Relaxed structures from a DFT study of these cases:
- MoCl5 adsorbed on a full inhibitor layer of 2,2,6,6-tetramethyl-3,5-heptanedione (enol) (bound by Hthd + OH* → C11H19O2* + H2O; 1.4 per nm²) on amorphous SiO2 with 4.1 OH per nm²
- the reaction O-H* + MoCl5 → O-MoCl4* + HCl at a full inhibitor layer of 2,2,6,6-tetramethyl-3,5-heptanedione (enol) (bound by Hthd + OH* → C11H19O2* + H2O; 1.4 per nm²) on amorphous SiO2 with 4.1 OH per nm²
- the reaction [C11H19O2]* + MoCl5 → Cl* + [C11H19O2]MoCl4 at a full inhibitor layer of 2,2,6,6-tetramethyl-3,5-heptanedione (enol) (bound by Hthd + OH* → C11H19O2* + H2O; 1.4 per nm²) on amorphous SiO2 with 4.1 OH per nm²
- MoCl5 adsorbed on a full inhibitor layer of 2,2,6,6-tetramethyl-3,5-heptanedione (enol) (bound by Hthd + OH* → C11H19O2* + H2O; 1.4 per nm²), less one molecule per cell, on amorphous SiO2 with 4.1 OH per nm²
- the reaction O-H* + MoCl5 → O-MoCl4* + HCl at a full inhibitor layer of 2,2,6,6-tetramethyl-3,5-heptanedione (enol) (bound by Hthd + OH* → C11H19O2* + H2O; 1.4 per nm²), less one molecule per cell, on amorphous SiO2 with 4.1 OH per nm²
- the reaction [C11H19O2]* + MoCl5 → Cl* + [C11H19O2]MoCl4* at a full inhibitor layer of 2,2,6,6-tetramethyl-3,5-heptanedione (enol) (bound by Hthd + OH* → C11H19O2* + H2O; 1.4 per nm²), less one molecule per cell, on amorphous SiO2 with 4.1 OH per nm²

They can include metastable forms and reference structures, such as a clean host or a free molecule. Learned potentials proposed many of the starting structures, and made any amorphous part.

A slab (C22Cl5H48MoO62Si29, net moment 1 μB), relaxed in r2SCAN+rVV10 with the first 34 atoms held:
167
Lattice="12.0481 0 0 -0.1842 12.0409 0 0 0 30" pbc="T T F"
H 6.495 8.504 6
H 1.397 2.37 6.221
H 5.891 4.253 6.189
H 11.44 11.547 6.236
O 0.269 11.591 6.618
O 0.771 2.226 6.933
O 8.161 3.645 7.092
H 10.633 4.226 7.212
Si 6.606 3.958 7.436
Si 6.571 8.685 7.449
Si 0.771 0.764 7.654
O 7.192 10.182 7.744
H 2.94 4.14 7.884
Si 9.444 3.98 8.027
O 5.941 2.668 8.148
O 7.549 7.546 8.092
O 5.076 8.57 8.086
O 2.237 0.405 8.21
O 6.488 5.182 8.481
O 9.145 0.083 8.704
O 11.695 0.874 8.784
O 9.067 5.368 8.81
O 3.884 10.753 8.875
O 9.703 2.679 8.951
Si 7.654 6.183 8.968
Si 7.948 10.878 9.001
Si 3.326 0.06 9.346
Si 10.2 1.178 9.301
Si 4.285 9.267 9.312
O 8.806 9.659 9.647
O 2.968 8.441 9.835
O 6.863 11.426 10.101
O 5.329 9.28 10.562
O 2.308 11.819 10.685
Si 2.992 4.295 9.339
O 3 5.891 9.487
O 4.477 1.16 9.665
Si 5.36 2.518 9.662
O 4.36 3.733 9.992
O 1.771 3.614 10.17
O 7.317 6.472 10.518
Si 2.849 7.029 10.593
O 6.557 2.658 10.764
O 10.318 1.053 10.893
Si 9.208 9.501 11.215
O 1.416 6.801 11.326
O 10.692 10.044 11.463
O 11.739 3.183 11.641
O 4.135 7.043 11.597
Si 1.303 3.306 11.697
O 9.032 7.986 11.724
Si 7.095 11.483 11.719
O 9.076 3.139 11.872
Si 4.984 8.405 11.923
O 7.916 0.872 12.044
Si 10.468 2.239 11.985
Si 7.591 2.441 11.993
Si 7.692 7.104 11.951
Si 2.028 0.309 12.13
O 8.184 10.374 12.101
O 2.031 1.939 12.219
O 0.339 11.855 12.323
O 6.421 7.966 12.519
O 1.697 4.575 12.666
Si 1.182 6.121 12.787
Si 11.469 10.614 12.757
O 5.876 11.317 12.779
O 4.004 9.265 12.881
O 8.036 5.963 13.018
O 0.352 9.359 13.201
O 2.764 11.639 13.263
O 10.675 1.633 13.426
O 11.729 6.136 13.412
O 7.03 2.831 13.462
H 9.262 3.889 13.603
O 1.958 7.178 13.773
O 10.484 11.174 13.912
Si 3.385 10.306 13.954
H 5.175 5.357 14.147
Si 1.158 8.511 14.313
Si 5.945 11.383 14.438
O 9.259 4.247 14.507
Si 8.583 5.72 14.523
Si 10.257 0.568 14.641
O 8.722 1.125 14.78
Si 7.348 1.971 14.835
O 6.159 0.874 14.94
H 2.159 1.708 14.94
H 3.577 5.193 14.883
Si 11.289 6.557 14.949
O 9.689 6.838 14.921
O 2.277 9.535 14.879
H 5.504 7.723 14.99
O 7.127 10.47 15.036
O 4.547 10.759 14.961
C 4.648 5.085 15.061
H 4.863 4.038 15.284
H 1.101 3.067 15.361
O 7.227 5.893 15.408
O 0.056 7.929 15.354
H 7.95 10.867 15.355
H 3.819 7.607 15.516
O 11.503 1.242 15.602
C 1.857 2.382 15.743
C 4.853 7.463 15.826
H 2.733 2.963 16.035
O 11.688 5.428 16.03
O 9.591 11.525 16.125
O 7.262 2.888 16.158
C 5.047 5.995 16.24
H 8.021 3.476 16.289
H 10.917 5.019 16.463
C 6.519 5.799 16.517
C 0.138 0.776 16.606
H 8.568 9.144 16.576
H 5.08 8.143 16.651
H 2.598 12.004 16.783
C 1.357 1.603 16.961
O 9.19 4.955 17.049
H 10.081 8.413 17.123
C 10.294 11.193 17.137
H 3.119 5.775 17.156
C 11.573 11.733 17.347
C 4.167 5.659 17.441
C 9.201 8.972 17.445
C 2.486 0.726 17.506
H 3.358 1.354 17.702
H 0.086 3.226 17.674
H 4.317 4.625 17.762
C 7.059 5.596 17.756
H 7.655 11.197 17.809
C 0.899 2.6 18.046
C 8.427 5.242 17.992
Cl 2.596 9.055 18.009
C 9.611 10.28 18.138
H 8.639 8.357 18.152
H 0.113 11.409 18.19
H 1.735 3.253 18.304
H 4.36 6.318 18.29
H 2.214 0.241 18.444
H 6.384 5.637 18.594
C 8.36 11.034 18.625
H 11.035 5.208 18.772
H 0.568 2.081 18.949
H 9.673 3.079 18.941
H 11.411 9.426 19.033
H 8.625 12.003 19.055
H 10.35 6.747 19.299
Cl 5.609 8.586 19.34
C 10.502 9.953 19.335
C 8.954 5.079 19.419
H 7.86 10.441 19.393
C 10.365 5.673 19.495
H 8.027 3.105 19.591
C 9.018 3.561 19.669
Mo 3.599 9.585 19.886
H 10.789 10.847 19.892
H 9.954 9.3 20.017
Cl 4.72 11.527 20.037
H 7.921 6.804 20.262
H 7.088 5.27 20.548
H 10.773 5.514 20.495
C 8.068 5.742 20.473
H 9.408 3.37 20.671
Cl 1.767 10.671 20.797
H 8.546 5.657 21.451
Cl 3.447 8.121 21.589

A slab (C22Cl5H48MoO62Si29, net moment 1 μB), relaxed in r2SCAN+rVV10 with the first 34 atoms held:
167
Lattice="12.0481 0 0 -0.1842 12.0409 0 0 0 30" pbc="T T F"
H 6.495 8.504 6
H 1.397 2.37 6.221
H 5.891 4.253 6.189
H 11.44 11.547 6.235
O 0.269 11.591 6.618
O 0.771 2.226 6.933
O 8.161 3.645 7.092
H 10.633 4.226 7.212
Si 6.606 3.958 7.436
Si 6.571 8.685 7.449
Si 0.771 0.764 7.654
O 7.192 10.182 7.744
H 2.94 4.14 7.884
Si 9.444 3.98 8.027
O 5.941 2.668 8.148
O 7.549 7.546 8.092
O 5.076 8.57 8.086
O 2.237 0.405 8.21
O 6.488 5.182 8.481
O 9.145 0.083 8.704
O 11.695 0.874 8.784
O 9.067 5.368 8.81
O 3.884 10.753 8.875
O 9.703 2.679 8.951
Si 7.654 6.183 8.968
Si 7.948 10.878 9.001
Si 3.326 0.06 9.346
Si 10.2 1.178 9.301
Si 4.285 9.267 9.312
O 8.806 9.659 9.647
O 2.968 8.441 9.835
O 6.863 11.426 10.101
O 5.329 9.28 10.562
O 2.308 11.819 10.685
Si 2.991 4.296 9.338
O 3.001 5.891 9.486
O 4.477 1.159 9.664
Si 5.36 2.518 9.663
O 4.357 3.731 9.992
O 1.764 3.619 10.164
O 7.316 6.472 10.518
Si 2.848 7.029 10.592
O 6.552 2.654 10.772
O 10.32 1.058 10.894
Si 9.202 9.501 11.217
O 1.414 6.8 11.323
O 10.682 10.055 11.466
O 4.133 7.043 11.597
O 11.742 3.18 11.655
Si 1.306 3.309 11.694
O 9.029 7.985 11.727
Si 7.092 11.485 11.719
O 9.072 3.145 11.867
Si 4.982 8.405 11.921
O 7.923 0.87 12.047
Si 10.462 2.243 11.989
Si 7.593 2.438 11.997
Si 7.689 7.102 11.952
Si 2.026 0.316 12.125
O 8.173 10.368 12.102
O 2.041 1.945 12.208
O 0.332 11.876 12.318
O 6.419 7.966 12.517
O 1.707 4.576 12.661
Si 1.185 6.119 12.786
Si 11.467 10.63 12.752
O 5.864 11.33 12.77
O 4 9.268 12.874
O 8.021 5.956 13.02
O 0.36 9.377 13.184
O 2.757 11.64 13.259
O 10.64 1.646 13.438
O 11.736 6.118 13.418
O 7.044 2.82 13.473
H 9.252 3.879 13.66
O 1.953 7.186 13.768
Si 3.38 10.307 13.948
O 10.488 11.189 13.913
H 5.169 5.357 14.166
Si 1.153 8.522 14.299
Si 5.939 11.383 14.429
Si 8.564 5.736 14.53
O 9.228 4.256 14.554
Si 10.254 0.574 14.662
O 8.712 1.098 14.831
O 6.151 0.869 14.944
H 2.407 1.494 14.871
Si 7.345 1.96 14.851
H 3.562 5.239 14.894
Si 11.284 6.562 14.943
O 9.688 6.849 14.889
H 5.525 7.735 14.923
O 2.273 9.539 14.874
H 1.219 2.805 15.03
O 7.12 10.457 15.003
O 4.542 10.761 14.956
C 4.63 5.123 15.084
H 4.832 4.082 15.344
O 0.038 7.947 15.33
H 7.947 10.833 15.331
O 7.228 5.947 15.428
H 3.843 7.686 15.473
O 11.471 1.282 15.629
C 1.99 2.238 15.551
H 2.795 2.919 15.83
C 4.876 7.521 15.773
O 11.673 5.459 16.05
O 7.248 2.888 16.167
C 5.036 6.065 16.235
O 9.656 11.488 16.153
H 8.001 3.485 16.278
H 9.39 8.639 16.36
C 0.24 0.72 16.478
H 10.91 5.099 16.538
C 6.499 5.847 16.528
H 5.134 8.221 16.572
C 1.442 1.571 16.818
H 2.716 11.994 16.847
C 10.505 11.025 16.986
O 9.184 5.041 17.106
H 8.061 9.57 17.055
C 11.806 11.556 17.079
H 3.099 5.943 17.153
H 0.166 3.267 17.299
C 8.993 9.056 17.284
C 4.142 5.792 17.441
C 2.554 0.768 17.488
H 3.406 1.427 17.668
C 0.928 2.657 17.782
H 4.251 4.762 17.789
C 7.014 5.606 17.766
H 11.705 8.632 17.75
H 0.462 11.124 17.769
C 8.378 5.249 18.03
H 8.754 8.228 17.955
Cl 2.79 9.215 17.958
C 10.007 9.978 17.966
H 1.759 3.311 18.058
H 4.359 6.464 18.274
H 2.246 0.361 18.453
C 11.152 9.14 18.541
H 6.319 5.609 18.59
H 0.521 2.214 18.694
H 8.48 11.347 18.713
H 10.63 3.959 18.972
Cl 5.887 8.882 19.112
H 11.845 9.733 19.141
C 9.311 10.755 19.103
H 10.841 5.697 19.169
H 10.731 8.379 19.202
H 8.33 2.886 19.258
C 8.799 5.008 19.48
C 10.312 4.822 19.555
H 10.008 11.418 19.62
Mo 3.854 9.722 19.806
H 8.91 10.042 19.827
C 8.097 3.713 19.933
H 7.013 3.83 19.96
Cl 4.863 11.724 19.996
H 8.833 7.108 20.069
C 8.37 6.17 20.383
H 7.29 6.315 20.391
H 10.612 4.667 20.593
H 8.438 3.444 20.935
Cl 2.009 10.651 20.852
H 8.687 5.966 21.408
Cl 3.876 8.165 21.432

A slab (C22Cl5H48MoO62Si29, net moment 1 μB), relaxed in r2SCAN+rVV10 with the first 34 atoms held:
167
Lattice="12.0481 0 0 -0.1842 12.0409 0 0 0 30" pbc="T T F"
H 6.495 8.504 6
H 1.397 2.37 6.221
H 5.891 4.253 6.189
H 11.44 11.547 6.235
O 0.269 11.591 6.618
O 0.771 2.226 6.933
O 8.161 3.645 7.092
H 10.633 4.226 7.212
Si 6.606 3.958 7.436
Si 6.571 8.685 7.449
Si 0.771 0.764 7.654
O 7.192 10.182 7.744
H 2.94 4.14 7.884
Si 9.444 3.98 8.027
O 5.941 2.668 8.148
O 7.549 7.546 8.092
O 5.076 8.57 8.086
O 2.237 0.405 8.21
O 6.488 5.182 8.481
O 9.145 0.083 8.704
O 11.695 0.874 8.784
O 9.067 5.368 8.81
O 3.884 10.753 8.875
O 9.703 2.679 8.951
Si 7.654 6.183 8.968
Si 7.948 10.878 9.001
Si 3.326 0.06 9.346
Si 10.2 1.178 9.301
Si 4.285 9.267 9.312
O 8.806 9.659 9.647
O 2.968 8.441 9.835
O 6.863 11.426 10.101
O 5.329 9.28 10.562
O 2.308 11.819 10.685
Si 2.99 4.297 9.339
O 3 5.892 9.488
O 4.477 1.159 9.664
Si 5.359 2.518 9.662
O 4.357 3.732 9.992
O 1.764 3.619 10.165
O 7.319 6.47 10.52
Si 2.847 7.03 10.594
O 6.551 2.655 10.771
O 10.318 1.056 10.894
Si 9.205 9.499 11.217
O 1.414 6.802 11.326
O 10.687 10.046 11.465
O 4.133 7.045 11.598
O 11.74 3.179 11.651
Si 1.304 3.31 11.694
O 9.027 7.985 11.729
Si 7.097 11.486 11.715
O 9.072 3.147 11.859
Si 4.98 8.407 11.924
O 7.923 0.872 12.047
Si 10.461 2.243 11.985
Si 7.593 2.441 11.994
Si 7.686 7.102 11.956
Si 2.025 0.314 12.126
O 8.179 10.372 12.102
O 2.038 1.944 12.208
O 0.329 11.874 12.315
O 6.418 7.969 12.518
O 1.701 4.578 12.662
Si 1.181 6.123 12.788
Si 11.47 10.625 12.752
O 5.867 11.329 12.763
O 4.002 9.27 12.881
O 8.016 5.962 13.031
O 0.364 9.379 13.194
O 2.753 11.638 13.26
O 10.634 1.646 13.434
O 11.727 6.124 13.413
O 7.048 2.822 13.471
H 9.256 3.889 13.63
O 1.95 7.185 13.774
O 10.483 11.188 13.904
Si 3.375 10.306 13.955
H 5.098 5.513 14.236
Si 1.155 8.521 14.312
Si 5.937 11.382 14.417
O 9.234 4.247 14.532
Si 8.565 5.725 14.537
Si 10.256 0.572 14.655
O 8.711 1.085 14.831
Si 7.352 1.961 14.844
O 6.155 0.87 14.934
H 2.412 1.584 14.859
Si 11.283 6.558 14.944
O 9.683 6.84 14.911
O 2.276 9.537 14.885
H 3.521 5.436 15.03
H 5.599 7.838 15.016
O 7.108 10.455 15.015
O 4.541 10.772 14.954
H 1.19 2.862 15.051
C 4.591 5.277 15.171
O 0.031 7.945 15.331
H 7.962 10.818 15.28
H 4.764 4.222 15.396
O 7.233 5.914 15.447
O 11.465 1.288 15.624
C 1.973 2.298 15.557
H 3.959 7.902 15.693
H 2.757 2.995 15.857
C 4.998 7.649 15.906
O 11.684 5.446 16.038
O 7.245 2.872 16.17
O 9.676 11.483 16.154
H 7.993 3.472 16.303
C 5.081 6.173 16.324
C 0.257 0.715 16.444
H 10.925 5.062 16.512
H 9.277 8.628 16.46
C 6.537 5.867 16.572
H 5.352 8.307 16.702
H 2.929 0.003 16.824
C 1.435 1.59 16.805
C 10.548 11.007 16.955
C 11.857 11.525 17.008
O 9.206 4.957 17.094
H 8.06 9.695 17.163
H 0.101 3.231 17.303
H 3.167 6.134 17.292
C 8.957 9.118 17.381
C 2.558 0.804 17.47
C 4.208 5.932 17.553
H 3.388 1.486 17.668
H 11.695 8.563 17.679
H 0.538 11.076 17.661
C 0.885 2.647 17.782
C 7.072 5.603 17.797
H 4.277 4.894 17.892
Cl 5.751 11.88 17.936
C 8.423 5.189 18.034
C 10.067 9.989 17.974
H 1.69 3.33 18.061
H 8.687 8.343 18.101
H 2.25 0.368 18.423
H 4.471 6.594 18.38
C 11.203 9.101 18.491
Cl 3.357 9.581 18.537
H 6.397 5.643 18.636
H 0.492 2.181 18.689
H 8.702 11.483 18.797
H 10.747 3.99 18.91
H -0.093 9.666 19.046
C 9.494 10.816 19.143
H 8.552 2.772 19.164
H 10.865 5.725 19.191
H 10.781 8.367 19.181
C 10.386 4.805 19.534
C 8.865 4.911 19.472
Mo 5.04 10.702 19.635
H 10.269 11.415 19.625
H 7.147 3.6 19.847
C 8.238 3.556 19.857
Cl 6.06 8.707 19.887
H 9.068 10.138 19.886
H 8.752 6.983 20.144
C 8.383 5.998 20.438
H 7.296 6.047 20.502
H 10.699 4.615 20.562
H 8.561 3.278 20.863
Cl 3.424 11.55 20.97
Cl 6.543 11.543 21.172
H 8.761 5.784 21.44

A slab (C22H48O62Si29), relaxed in r2SCAN+rVV10 with the first 34 atoms held:
161
Lattice="12.0481 0 0 -0.1842 12.0409 0 0 0 30" pbc="T T F"
H 6.495 8.504 6
H 1.397 2.37 6.221
H 5.891 4.253 6.189
H 11.44 11.547 6.235
O 0.269 11.591 6.618
O 0.771 2.226 6.933
O 8.161 3.645 7.092
H 10.633 4.226 7.212
Si 6.606 3.958 7.436
Si 6.571 8.685 7.449
Si 0.771 0.764 7.654
O 7.192 10.182 7.744
H 2.94 4.14 7.884
Si 9.444 3.98 8.027
O 5.941 2.668 8.148
O 7.549 7.546 8.092
O 5.076 8.57 8.086
O 2.237 0.405 8.21
O 6.488 5.182 8.481
O 9.145 0.083 8.704
O 11.695 0.874 8.784
O 9.067 5.368 8.81
O 3.884 10.753 8.875
O 9.703 2.679 8.951
Si 7.654 6.183 8.968
Si 7.948 10.878 9.001
Si 3.326 0.06 9.346
Si 10.2 1.178 9.301
Si 4.285 9.267 9.312
O 8.806 9.659 9.647
O 2.968 8.441 9.835
O 6.863 11.426 10.101
O 5.329 9.28 10.562
O 2.308 11.819 10.685
Si 2.993 4.296 9.34
O 3.001 5.892 9.486
O 4.477 1.159 9.664
Si 5.361 2.517 9.663
O 4.361 3.732 9.993
O 1.77 3.62 10.171
O 7.319 6.469 10.52
Si 2.849 7.029 10.593
O 6.555 2.65 10.771
O 10.322 1.058 10.895
Si 9.205 9.498 11.215
O 1.418 6.801 11.329
O 10.689 10.044 11.456
O 4.137 7.042 11.595
O 11.742 3.183 11.652
Si 1.306 3.31 11.699
O 9.03 7.983 11.729
Si 7.095 11.484 11.717
O 9.075 3.143 11.87
Si 4.982 8.405 11.923
O 7.928 0.868 12.049
Si 10.466 2.242 11.989
Si 7.595 2.436 11.997
Si 7.687 7.103 11.955
Si 2.025 0.314 12.126
O 8.177 10.369 12.1
O 2.037 1.943 12.216
O 0.331 11.872 12.317
O 6.419 7.968 12.519
O 1.701 4.577 12.671
Si 11.469 10.622 12.744
Si 1.183 6.124 12.791
O 5.862 11.332 12.761
O 4.001 9.261 12.88
O 8.017 5.964 13.031
O 0.361 9.376 13.19
O 2.758 11.634 13.253
O 10.657 1.646 13.439
O 11.728 6.129 13.413
O 7.044 2.821 13.471
H 9.246 3.891 13.635
O 1.949 7.186 13.78
O 10.472 11.181 13.89
Si 3.379 10.304 13.95
H 5.078 5.517 14.25
Si 1.154 8.526 14.311
Si 5.94 11.383 14.418
O 9.23 4.252 14.536
Si 8.564 5.731 14.539
Si 10.254 0.563 14.644
O 8.726 1.114 14.832
Si 7.351 1.965 14.849
O 6.166 0.866 14.94
H 2.506 1.355 14.917
Si 11.285 6.564 14.943
O 9.685 6.844 14.911
O 2.274 9.544 14.882
O 4.544 10.768 14.949
O 7.122 10.449 14.979
H 1.327 2.676 15.07
H 3.51 5.414 15.059
H 5.568 7.865 15.072
C 4.583 5.267 15.188
O 0.031 7.952 15.333
H 7.952 10.817 15.31
H 4.772 4.213 15.404
O 7.223 5.931 15.441
O 11.491 1.211 15.629
C 2.072 2.084 15.601
H 3.91 7.856 15.701
H 2.873 2.75 15.925
C 4.95 7.64 15.943
O 11.693 5.455 16.038
O 9.621 11.454 16.132
O 7.243 2.894 16.164
H 7.996 3.489 16.285
C 5.074 6.161 16.342
C 0.254 0.587 16.442
H 9.15 8.585 16.443
H 10.935 5.061 16.505
C 6.538 5.878 16.571
C 1.47 1.398 16.833
H 5.259 8.3 16.756
C 10.469 10.942 16.935
H 2.667 11.753 16.888
C 11.798 11.404 16.99
O 9.217 4.992 17.072
H 7.941 9.677 17.123
H 0.218 3.116 17.301
H 3.171 6.069 17.329
C 8.826 9.088 17.355
C 2.537 0.547 17.518
C 4.219 5.891 17.579
H 0.456 10.921 17.641
H 3.417 1.165 17.704
H 11.548 8.486 17.711
C 0.954 2.484 17.798
C 7.089 5.632 17.793
H 4.317 4.855 17.912
C 8.448 5.238 18.018
C 9.943 9.946 17.955
H 1.791 3.116 18.102
H 8.535 8.323 18.078
H 4.477 6.554 18.408
H 2.196 0.156 18.479
C 11.048 9.041 18.507
H 6.424 5.67 18.64
H 0.508 2.041 18.692
H 8.571 11.456 18.73
H 10.8 4.078 18.873
H 10.906 5.818 19.122
H 11.797 9.597 19.073
C 9.362 10.803 19.1
H 8.626 2.846 19.204
H 10.597 8.322 19.193
C 10.441 4.9 19.49
C 8.918 4.994 19.454
H 10.136 11.416 19.568
C 8.31 3.644 19.88
H 7.22 3.675 19.879
H 8.939 10.141 19.86
H 8.823 7.074 20.098
C 8.444 6.097 20.405
H 10.774 4.731 20.516
H 7.358 6.16 20.465
H 8.648 3.397 20.89
H 8.82 5.892 21.41

A slab (C22H48O62Si29), relaxed in r2SCAN+rVV10 with the first 34 atoms held:
161
Lattice="12.0481 0 0 -0.1842 12.0409 0 0 0 30" pbc="T T F"
H 6.495 8.504 6
H 1.397 2.37 6.221
H 5.891 4.253 6.189
H 11.44 11.547 6.236
O 0.269 11.591 6.618
O 0.771 2.226 6.933
O 8.161 3.645 7.092
H 10.633 4.226 7.212
Si 6.606 3.958 7.436
Si 6.571 8.685 7.449
Si 0.771 0.764 7.654
O 7.192 10.182 7.744
H 2.94 4.14 7.884
Si 9.444 3.98 8.027
O 5.941 2.668 8.148
O 7.549 7.546 8.092
O 5.076 8.57 8.086
O 2.237 0.405 8.21
O 6.488 5.182 8.481
O 9.145 0.083 8.704
O 11.695 0.874 8.784
O 9.067 5.368 8.81
O 3.884 10.753 8.875
O 9.703 2.679 8.951
Si 7.654 6.183 8.968
Si 7.948 10.878 9.001
Si 3.326 0.06 9.346
Si 10.2 1.178 9.301
Si 4.285 9.267 9.312
O 8.806 9.659 9.647
O 2.968 8.441 9.835
O 6.863 11.426 10.101
O 5.329 9.28 10.562
O 2.308 11.819 10.685
Si 2.993 4.292 9.337
O 3.015 5.889 9.476
O 4.476 1.156 9.659
Si 5.359 2.513 9.661
O 4.358 3.727 9.994
O 1.765 3.62 10.164
O 7.319 6.463 10.522
Si 2.854 7.024 10.58
O 6.547 2.623 10.766
O 10.328 1.074 10.896
Si 9.181 9.493 11.224
O 1.419 6.796 11.305
O 10.65 10.058 11.495
O 4.134 7.041 11.593
O 11.736 3.204 11.657
Si 1.298 3.311 11.692
Si 7.081 11.509 11.704
O 9.052 3.152 11.79
O 9.008 7.981 11.751
Si 4.981 8.401 11.922
Si 10.438 2.283 11.989
Si 7.602 2.452 11.987
Si 7.678 7.073 11.967
Si 2.012 0.311 12.123
O 7.929 0.87 12.085
O 8.134 10.357 12.115
O 2.026 1.94 12.208
O 0.318 11.871 12.326
O 6.414 7.951 12.527
O 1.726 4.578 12.657
O 5.814 11.358 12.704
Si 1.199 6.121 12.768
Si 11.434 10.649 12.778
O 4.012 9.26 12.892
O 7.994 5.927 13.044
O 0.32 9.396 13.228
O 2.744 11.627 13.253
O 10.636 1.661 13.428
O 7.007 2.83 13.446
O 11.746 6.113 13.385
O 1.949 7.203 13.75
O 10.434 11.221 13.919
Si 3.373 10.303 13.953
H 5.187 5.75 14.148
H 7.856 10.223 14.237
Si 1.145 8.527 14.31
Si 5.929 11.363 14.354
Si 8.536 5.752 14.558
Si 10.257 0.63 14.681
O 9.091 4.237 14.659
Si 7.336 1.999 14.819
O 9.701 6.852 14.833
O 7.127 10.4 14.843
O 6.214 0.823 14.918
O 8.763 1.271 14.923
H 2.594 1.443 14.873
H 3.59 5.481 14.85
Si 11.289 6.55 14.899
O 2.273 9.536 14.883
O 4.54 10.788 14.947
H 1.411 2.761 15.009
C 4.66 5.362 15.019
H 4.887 4.297 15.103
O 0.039 7.923 15.335
H 5.499 7.989 15.266
C 2.157 2.179 15.548
H 9.451 4.025 15.527
O 7.254 6.139 15.495
O 11.565 1.302 15.591
H 3.826 7.83 15.826
H 2.954 2.856 15.864
O 11.664 5.386 15.957
O 7.082 2.97 16.104
C 4.866 7.631 16.079
O 9.688 11.611 16.178
C 5.053 6.12 16.3
C 0.334 0.691 16.404
H 9.472 8.571 16.468
C 6.523 5.887 16.565
H 6.439 2.627 16.727
H 11.006 5.28 16.667
C 1.553 1.506 16.785
H 8.175 9.706 16.835
C 10.548 11.075 16.944
H 2.754 11.862 16.865
H 5.117 8.198 16.979
C -0.161 11.511 16.969
H 0.327 3.247 17.233
O 9.294 5.279 17.197
H 3.114 5.817 17.17
C 9.001 9.145 17.266
C 4.158 5.657 17.448
C 2.618 0.661 17.483
H 0.553 11.023 17.606
H 3.494 1.286 17.67
C 1.041 2.601 17.742
H 4.289 4.591 17.653
C 7.03 5.513 17.775
H 11.708 8.712 17.841
H 8.605 8.437 18
C 10.011 10.07 17.951
H 1.884 3.218 18.062
C 8.401 5.204 18.055
H 2.275 0.28 18.447
H 4.345 6.215 18.368
H 0.574 2.166 18.629
H 6.316 5.373 18.57
C 11.12 9.238 18.595
H 8.484 11.487 18.581
H 8.337 2.647 18.912
H 10.617 3.779 18.868
C 9.289 10.902 19.028
H 10.663 8.49 19.247
H 11.79 9.841 19.21
H 10.796 5.449 19.4
C 8.75 4.713 19.466
H 9.977 11.581 19.537
C 10.259 4.517 19.584
C 8.046 3.363 19.683
H 6.96 3.464 19.664
H 8.857 10.228 19.771
H 8.753 6.701 20.353
C 8.28 5.73 20.513
H 7.199 5.874 20.495
H 10.507 4.169 20.589
H 8.33 2.954 20.656
H 8.555 5.38 21.511
